Relaxed structures: Cmcm TiSi2(010) on Fm-3m Cu(110)

5 cells of TiSi2(010) on 7 of Cu(110), with [001] along [001]; the film is strained by +0.3% and +0.2% in the plane and +0.0% along its normal. The learned potential PET-MAD placed the film on the substrate, for up to three pairs of terminations. DFT then relaxed up to 6 Å on each side of the interface, with the rest of the substrate held and the rest of the film rigid, and the same atoms of each slab alone.

The interface (70 Cu, 40 Si and 20 Ti atoms), relaxed in r2SCAN+rVV10:
130
Lattice="0 3.5694 0 -17.6675 0 0 0 0 38.4" pbc="T T F"
Cu -16.402 1.783 7.122
Cu -13.878 1.783 7.122
Cu -11.354 1.783 7.122
Cu -8.83 1.783 7.122
Cu -6.306 1.783 7.122
Cu -3.782 1.783 7.122
Cu -1.258 1.783 7.122
Cu -17.663 3.568 8.258
Cu -15.14 3.568 8.258
Cu -12.616 3.568 8.258
Cu -10.092 3.568 8.258
Cu -7.568 3.568 8.258
Cu -5.044 3.568 8.258
Cu -2.52 3.568 8.258
Cu -16.401 1.785 9.555
Cu -13.877 1.785 9.555
Cu -11.353 1.785 9.555
Cu -8.829 1.785 9.555
Cu -6.305 1.785 9.555
Cu -3.781 1.785 9.555
Cu -1.257 1.785 9.555
Cu -15.142 0 10.79
Cu -12.618 0 10.79
Cu -10.094 0 10.79
Cu -7.57 0 10.79
Cu -5.046 0 10.79
Cu -2.523 0 10.79
Cu 0.001 0 10.79
Cu -16.406 1.785 12.028
Cu -13.882 1.785 12.028
Cu -11.358 1.785 12.028
Cu -8.834 1.785 12.028
Cu -6.31 1.785 12.028
Cu -3.786 1.785 12.028
Cu -1.262 1.785 12.028
Cu -15.143 0 13.289
Cu -12.616 0 13.278
Cu -10.087 0 13.287
Cu -7.568 0 13.304
Cu -5.05 0 13.304
Cu -2.532 0 13.288
Cu -0.003 0 13.278
Cu -16.398 1.785 14.532
Cu -13.887 1.785 14.532
Cu -11.351 1.785 14.523
Cu -1.266 1.785 14.523
Cu -8.814 1.785 14.554
Cu -6.309 1.785 14.57
Cu -3.803 1.785 14.555
Cu -17.651 0 15.752
Cu -15.141 0 15.797
Cu -12.632 0 15.752
Cu -10.081 0 15.765
Cu -7.556 0 15.834
Cu -5.059 0 15.834
Cu -2.534 0 15.765
Cu -11.377 1.785 17.007
Cu -1.236 1.785 17.007
Cu -16.38 1.785 17.071
Cu -13.9 1.785 17.07
Cu -8.839 1.785 17.096
Cu -3.773 1.785 17.096
Cu -6.307 1.785 17.163
Cu -17.648 0 18.193
Cu -12.63 0 18.192
Cu -10.184 0 18.189
Cu -2.428 0 18.189
Cu -15.139 0 18.344
Cu -7.634 0 18.353
Cu -4.978 0 18.352
Ti -16.831 1.785 19.941
Ti -13.443 1.785 19.94
Ti -9.693 1.785 19.95
Ti -6.303 1.785 20.021
Ti -2.911 1.785 19.951
Si -11.544 0 20.262
Si -1.061 0 20.264
Si -15.136 0 20.62
Si -8.024 0 20.604
Si -4.58 0 20.602
Si -11.588 1.785 21.877
Si -1.016 1.785 21.878
Si -15.136 1.785 22.143
Si -8.055 1.785 22.136
Si -4.549 1.785 22.134
Ti -16.922 0 22.665
Ti -13.35 0 22.664
Ti -9.84 0 22.668
Ti -6.302 0 22.723
Ti -2.765 0 22.668
Si -16.911 1.785 24.64
Si -13.361 1.785 24.64
Si -9.844 1.785 24.644
Si -2.76 1.785 24.644
Si -15.136 0 24.664
Si -11.601 0 24.653
Si -8.078 0 24.685
Si -4.526 0 24.685
Si -1.003 0 24.653
Si -6.302 1.785 24.677
Ti -15.136 1.785 26.635
Ti -11.602 1.785 26.635
Ti -8.069 1.785 26.635
Ti -4.535 1.785 26.635
Ti -1.002 1.785 26.635
Si -16.903 0 27.25
Si -13.369 0 27.25
Si -9.836 0 27.25
Si -6.302 0 27.25
Si -2.769 0 27.25
Si -16.905 1.787 28.868
Si -13.371 1.787 28.868
Si -9.838 1.787 28.868
Si -6.304 1.787 28.868
Si -2.771 1.787 28.868
Ti -15.138 0.002 29.351
Ti -11.605 0.002 29.351
Ti -8.071 0.002 29.351
Ti -4.537 0.002 29.351
Ti -1.004 0.002 29.351
Si -16.907 0.002 31.379
Si -13.373 0.002 31.379
Si -9.84 0.002 31.379
Si -6.306 0.002 31.379
Si -2.773 0.002 31.379
Si -15.137 1.791 31.364
Si -11.604 1.791 31.364
Si -8.07 1.791 31.364
Si -4.537 1.791 31.364
Si -1.004 1.791 31.364

The strained slab of Cmcm TiSi2(010) alone (40 Si and 20 Ti atoms), relaxed in r2SCAN+rVV10:
60
Lattice="0 3.5694 0 -17.6675 0 0 0 0 25.6" pbc="T T F"
Ti -16.901 1.785 7.106
Ti -13.368 1.785 7.106
Ti -9.834 1.785 7.106
Ti -6.301 1.785 7.106
Ti -2.767 1.785 7.106
Si -15.134 0.001 7.272
Si -11.601 0.001 7.272
Si -8.068 0.001 7.272
Si -4.534 0.001 7.272
Si -1 0.001 7.272
Si -15.134 1.785 9.013
Si -11.601 1.785 9.013
Si -8.067 1.785 9.013
Si -4.534 1.785 9.013
Si -1 1.785 9.013
Ti -16.901 0 9.714
Ti -13.367 0 9.714
Ti -9.834 0 9.714
Ti -6.3 0 9.714
Ti -2.767 0 9.714
Si -15.134 0.001 11.702
Si -11.601 0.001 11.702
Si -8.067 0.001 11.702
Si -4.534 0.001 11.702
Si -1 0.001 11.702
Si -16.901 1.785 11.68
Si -13.368 1.785 11.68
Si -9.834 1.785 11.68
Si -6.301 1.785 11.68
Si -2.767 1.785 11.68
Ti -15.135 1.785 13.677
Ti -11.601 1.785 13.677
Ti -8.068 1.785 13.677
Ti -4.534 1.785 13.677
Ti -1.001 1.785 13.677
Si -16.902 0 14.292
Si -13.368 0 14.292
Si -9.835 0 14.292
Si -6.301 0 14.292
Si -2.768 0 14.292
Si -16.904 1.787 15.91
Si -13.371 1.787 15.91
Si -9.837 1.787 15.91
Si -6.304 1.787 15.91
Si -2.77 1.787 15.91
Ti -15.137 0.002 16.393
Ti -11.604 0.002 16.393
Ti -8.07 0.002 16.393
Ti -4.537 0.002 16.393
Ti -1.003 0.002 16.393
Si -16.906 0.002 18.421
Si -13.373 0.002 18.421
Si -9.839 0.002 18.421
Si -6.306 0.002 18.421
Si -2.772 0.002 18.421
Si -15.137 1.792 18.406
Si -11.603 1.792 18.406
Si -8.07 1.792 18.406
Si -4.536 1.792 18.406
Si -1.003 1.792 18.406

The interface (70 Cu, 40 Si and 20 Ti atoms), relaxed in r2SCAN+rVV10:
130
Lattice="0 3.5694 0 -17.6675 0 0 0 0 38.4" pbc="T T F"
Cu -16.402 1.783 6.854
Cu -13.878 1.783 6.854
Cu -11.354 1.783 6.854
Cu -8.83 1.783 6.854
Cu -6.306 1.783 6.854
Cu -3.782 1.783 6.854
Cu -1.258 1.783 6.854
Cu -17.663 3.568 7.989
Cu -15.14 3.568 7.989
Cu -12.616 3.568 7.989
Cu -10.092 3.568 7.989
Cu -7.568 3.568 7.989
Cu -5.044 3.568 7.989
Cu -2.52 3.568 7.989
Cu -16.401 1.785 9.286
Cu -13.877 1.785 9.286
Cu -11.353 1.785 9.286
Cu -8.829 1.785 9.286
Cu -6.305 1.785 9.286
Cu -3.781 1.785 9.286
Cu -1.257 1.785 9.286
Cu -15.142 0 10.521
Cu -12.618 0 10.521
Cu -10.094 0 10.521
Cu -7.57 0 10.521
Cu -5.046 0 10.521
Cu -2.523 0 10.521
Cu 0.001 0 10.521
Cu -16.406 1.785 11.76
Cu -13.882 1.785 11.76
Cu -11.358 1.785 11.76
Cu -8.834 1.785 11.76
Cu -6.31 1.785 11.76
Cu -3.786 1.785 11.76
Cu -1.262 1.785 11.76
Cu -15.154 0 12.996
Cu -12.615 0 13.009
Cu -10.098 0 13.039
Cu -7.581 0 13.01
Cu -5.042 0 12.995
Cu -2.516 0 13.047
Cu -0.012 0 13.047
Cu -13.888 1.785 14.227
Cu -6.312 1.785 14.227
Cu -16.433 1.785 14.28
Cu -11.347 1.785 14.294
Cu -8.852 1.785 14.295
Cu -3.767 1.785 14.279
Cu -1.266 1.785 14.341
Cu -15.17 0 15.457
Cu -12.599 0 15.48
Cu -7.604 0 15.481
Cu -5.034 0 15.457
Cu -10.101 0 15.599
Cu -2.515 0 15.598
Cu -0.021 0 15.6
Cu -13.87 1.785 16.661
Cu -6.337 1.785 16.662
Cu -16.401 1.785 16.823
Cu -3.807 1.785 16.819
Cu -11.356 1.785 16.878
Cu -8.851 1.785 16.88
Cu -1.27 1.785 16.995
Cu -15.063 0 17.9
Cu -5.145 0 17.899
Cu -12.659 0.001 17.95
Cu -7.55 0 17.953
Cu -17.575 0.001 18.097
Cu -10.105 0.001 18.125
Cu -2.635 0.001 18.094
Si -13.764 1.785 19.166
Si -6.453 1.785 19.168
Si -3.012 1.786 19.549
Si -17.215 1.786 19.558
Si -10.11 1.786 19.64
Ti -15.498 0.001 20.427
Ti -11.848 0.001 20.415
Ti -8.372 0.001 20.416
Ti -4.726 0.001 20.428
Ti -1.278 0.001 20.463
Si -13.654 0.001 22.333
Si -6.569 0.001 22.335
Si -11.89 1.786 22.341
Si -8.332 1.786 22.342
Si -17.187 0.001 22.39
Si -10.111 0.001 22.357
Si -3.037 0.001 22.391
Si -15.422 1.786 22.357
Si -4.802 1.786 22.358
Si -1.278 1.786 22.374
Ti -17.178 1.786 24.397
Ti -13.647 1.786 24.376
Ti -10.112 1.786 24.372
Ti -6.577 1.786 24.377
Ti -3.046 1.786 24.398
Si -15.412 0.001 24.957
Si -11.879 0.001 24.957
Si -8.345 0.001 24.957
Si -4.811 0.001 24.957
Si -1.278 0.001 24.957
Si -15.412 1.786 26.533
Si -11.879 1.786 26.533
Si -8.345 1.786 26.533
Si -4.811 1.786 26.533
Si -1.278 1.786 26.533
Ti -17.179 0.002 27.101
Ti -13.645 0.002 27.101
Ti -10.112 0.002 27.101
Ti -6.578 0.002 27.101
Ti -3.045 0.002 27.101
Si -15.41 0.004 29.118
Si -11.876 0.004 29.118
Si -8.343 0.004 29.118
Si -4.809 0.004 29.118
Si -1.276 0.004 29.118
Si -17.177 1.788 29.097
Si -13.644 1.788 29.097
Si -10.11 1.788 29.097
Si -6.577 1.788 29.097
Si -3.043 1.788 29.097
Ti -15.412 1.785 31.07
Ti -11.878 1.785 31.07
Ti -8.345 1.785 31.07
Ti -4.811 1.785 31.07
Ti -1.278 1.785 31.07
Si -17.178 3.568 31.653
Si -13.644 3.568 31.653
Si -10.111 3.568 31.653
Si -6.577 3.568 31.653
Si -3.044 3.568 31.653

The strained slab of Cmcm TiSi2(010) alone (40 Si and 20 Ti atoms), relaxed in r2SCAN+rVV10:
60
Lattice="0 3.5694 0 -17.6675 0 0 0 0 25.6" pbc="T T F"
Si -17.181 1.788 6.99
Si -13.647 1.788 6.99
Si -10.114 1.788 6.99
Si -6.58 1.788 6.99
Si -3.047 1.788 6.99
Ti -15.414 0.003 7.461
Ti -11.881 0.003 7.461
Ti -8.347 0.003 7.461
Ti -4.814 0.003 7.461
Ti -1.28 0.003 7.461
Si -17.181 0.003 9.428
Si -13.647 0.003 9.428
Si -10.114 0.003 9.428
Si -6.58 0.003 9.428
Si -3.047 0.003 9.428
Si -15.414 1.788 9.423
Si -11.881 1.788 9.423
Si -8.347 1.788 9.423
Si -4.814 1.788 9.423
Si -1.28 1.788 9.423
Ti -17.181 1.788 11.419
Ti -13.648 1.788 11.419
Ti -10.114 1.788 11.419
Ti -6.58 1.788 11.419
Ti -3.047 1.788 11.419
Si -15.414 0.003 12.016
Si -11.881 0.003 12.016
Si -8.347 0.003 12.016
Si -4.814 0.003 12.016
Si -1.28 0.003 12.016
Si -15.414 1.788 13.592
Si -11.881 1.788 13.592
Si -8.347 1.788 13.592
Si -4.814 1.788 13.592
Si -1.28 1.788 13.592
Ti -17.181 0.003 14.16
Ti -13.647 0.003 14.16
Ti -10.114 0.003 14.16
Ti -6.58 0.003 14.16
Ti -3.047 0.003 14.16
Si -15.412 0.005 16.177
Si -11.879 0.005 16.177
Si -8.345 0.005 16.177
Si -4.811 0.005 16.177
Si -1.278 0.005 16.177
Si -17.18 1.79 16.156
Si -13.646 1.79 16.156
Si -10.113 1.79 16.156
Si -6.579 1.79 16.156
Si -3.046 1.79 16.156
Ti -15.414 1.786 18.129
Ti -11.881 1.786 18.129
Ti -8.347 1.786 18.129
Ti -4.814 1.786 18.129
Ti -1.28 1.786 18.129
Si -17.18 0 18.712
Si -13.647 0 18.712
Si -10.113 0 18.712
Si -6.58 0 18.712
Si -3.046 0 18.712

The interface (70 Cu, 40 Si and 20 Ti atoms), relaxed in r2SCAN+rVV10:
130
Lattice="0 3.5694 0 -17.6675 0 0 0 0 38.4" pbc="T T F"
Cu -16.402 1.783 7.09
Cu -13.878 1.783 7.09
Cu -11.354 1.783 7.09
Cu -8.83 1.783 7.09
Cu -6.306 1.783 7.09
Cu -3.782 1.783 7.09
Cu -1.258 1.783 7.09
Cu -17.663 3.568 8.225
Cu -15.14 3.568 8.225
Cu -12.616 3.568 8.225
Cu -10.092 3.568 8.225
Cu -7.568 3.568 8.225
Cu -5.044 3.568 8.225
Cu -2.52 3.568 8.225
Cu -16.401 1.785 9.523
Cu -13.877 1.785 9.523
Cu -11.353 1.785 9.523
Cu -8.829 1.785 9.523
Cu -6.305 1.785 9.523
Cu -3.781 1.785 9.523
Cu -1.257 1.785 9.523
Cu -15.142 0 10.758
Cu -12.618 0 10.758
Cu -10.094 0 10.758
Cu -7.57 0 10.758
Cu -5.046 0 10.758
Cu -2.523 0 10.758
Cu 0.001 0 10.758
Cu -16.406 1.785 11.996
Cu -13.882 1.785 11.996
Cu -11.358 1.785 11.996
Cu -8.834 1.785 11.996
Cu -6.31 1.785 11.996
Cu -3.786 1.785 11.996
Cu -1.262 1.785 11.996
Cu -17.656 0 13.228
Cu -10.109 0 13.228
Cu -7.573 0 13.235
Cu -2.524 0 13.235
Cu -15.135 0 13.293
Cu -12.629 0 13.293
Cu -5.048 3.569 13.275
Cu -16.387 1.784 14.517
Cu -11.379 1.784 14.516
Cu -8.841 1.784 14.467
Cu -6.306 1.784 14.512
Cu -3.792 1.784 14.511
Cu -1.258 1.784 14.467
Cu -13.883 1.784 14.584
Cu -17.656 3.569 15.693
Cu -10.111 3.569 15.692
Cu -7.556 3.569 15.712
Cu -2.544 3.568 15.712
Cu -5.05 3.568 15.815
Cu -15.121 3.569 15.863
Cu -12.647 3.569 15.863
Cu -8.792 1.784 16.938
Cu -1.311 1.784 16.938
Cu -16.392 1.784 17.03
Cu -11.379 1.784 17.029
Cu -6.268 1.784 17.045
Cu -3.835 1.784 17.044
Cu -13.885 1.783 17.236
Cu -9.985 3.568 18.066
Cu -0.119 3.568 18.067
Cu -7.572 3.568 18.151
Cu -2.533 3.568 18.15
Cu -15.343 3.568 18.483
Cu -12.428 3.567 18.483
Cu -5.052 3.567 18.505
Si -8.632 1.782 19.636
Si -1.472 1.782 19.634
Si -15.602 1.782 20.115
Si -12.169 1.782 20.115
Si -5.052 1.782 20.153
Si -17.35 3.567 20.241
Si -10.421 3.567 20.241
Si -13.886 3.567 20.309
Si -6.805 3.567 20.255
Si -3.298 3.567 20.255
Ti -17.402 1.782 22.086
Ti -10.369 1.782 22.086
Ti -6.811 1.782 22.125
Ti -3.293 1.782 22.125
Ti -13.886 1.782 22.183
Si -15.656 3.566 22.749
Si -12.115 3.566 22.749
Si -8.59 3.566 22.676
Si -5.052 3.566 22.745
Si -1.514 3.566 22.676
Si -15.656 1.782 24.336
Si -12.115 1.782 24.336
Si -8.588 1.782 24.28
Si -5.052 1.782 24.33
Si -1.516 1.782 24.28
Ti -17.419 3.566 24.874
Ti -13.886 3.566 24.874
Ti -10.352 3.566 24.874
Ti -6.819 3.566 24.874
Ti -3.285 3.566 24.874
Si -17.419 1.782 26.852
Si -13.886 1.782 26.852
Si -10.352 1.782 26.852
Si -6.819 1.782 26.852
Si -3.285 1.782 26.852
Si -15.652 3.566 26.86
Si -12.119 3.566 26.86
Si -8.585 3.566 26.86
Si -5.052 3.566 26.86
Si -1.518 3.566 26.86
Ti -15.652 1.779 28.813
Ti -12.118 1.779 28.813
Ti -8.585 1.779 28.813
Ti -5.051 1.779 28.813
Ti -1.518 1.779 28.813
Si -17.42 3.565 29.474
Si -13.886 3.565 29.474
Si -10.353 3.565 29.474
Si -6.819 3.565 29.474
Si -3.286 3.565 29.474
Si -17.422 1.782 31.201
Si -13.889 1.782 31.201
Si -10.355 1.782 31.201
Si -6.822 1.782 31.201
Si -3.288 1.782 31.201
Ti -15.655 3.566 31.381
Ti -12.122 3.566 31.381
Ti -8.588 3.566 31.381
Ti -5.055 3.566 31.381
Ti -1.521 3.566 31.381

The strained slab of Cmcm TiSi2(010) alone (40 Si and 20 Ti atoms), relaxed in r2SCAN+rVV10:
60
Lattice="0 3.5694 0 -17.6675 0 0 0 0 25.6" pbc="T T F"
Si -15.65 1.778 7.062
Si -12.117 1.778 7.061
Si -8.584 1.778 7.062
Si -5.05 1.778 7.062
Si -1.516 1.778 7.061
Si -17.418 3.563 7.124
Si -13.884 3.563 7.124
Si -10.35 3.563 7.124
Si -6.817 3.563 7.124
Si -3.283 3.563 7.124
Ti -17.417 1.778 9.196
Ti -13.884 1.778 9.196
Ti -10.35 1.778 9.196
Ti -6.816 1.778 9.196
Ti -3.283 1.778 9.196
Si -15.65 3.562 9.649
Si -12.117 3.562 9.649
Si -8.583 3.562 9.649
Si -5.05 3.562 9.649
Si -1.516 3.562 9.649
Si -15.65 1.778 11.292
Si -12.117 1.778 11.292
Si -8.583 1.778 11.292
Si -5.05 1.778 11.292
Si -1.516 1.778 11.292
Ti -17.417 3.562 11.917
Ti -13.883 3.562 11.917
Ti -10.35 3.562 11.917
Ti -6.816 3.562 11.917
Ti -3.283 3.562 11.917
Si -17.417 1.778 13.896
Si -13.883 1.778 13.896
Si -10.35 1.778 13.896
Si -6.816 1.778 13.896
Si -3.283 1.778 13.896
Si -15.65 3.562 13.903
Si -12.117 3.562 13.903
Si -8.583 3.562 13.903
Si -5.05 3.562 13.903
Si -1.516 3.562 13.903
Ti -15.65 1.775 15.856
Ti -12.116 1.775 15.856
Ti -8.583 1.775 15.856
Ti -5.049 1.775 15.856
Ti -1.516 1.775 15.856
Si -17.418 3.561 16.517
Si -13.884 3.561 16.517
Si -10.351 3.561 16.517
Si -6.817 3.561 16.517
Si -3.284 3.561 16.517
Si -17.42 1.778 18.244
Si -13.887 1.778 18.244
Si -10.353 1.778 18.244
Si -6.82 1.778 18.244
Si -3.286 1.778 18.244
Ti -15.653 3.562 18.425
Ti -12.12 3.562 18.425
Ti -8.586 3.562 18.425
Ti -5.053 3.562 18.425
Ti -1.519 3.562 18.425
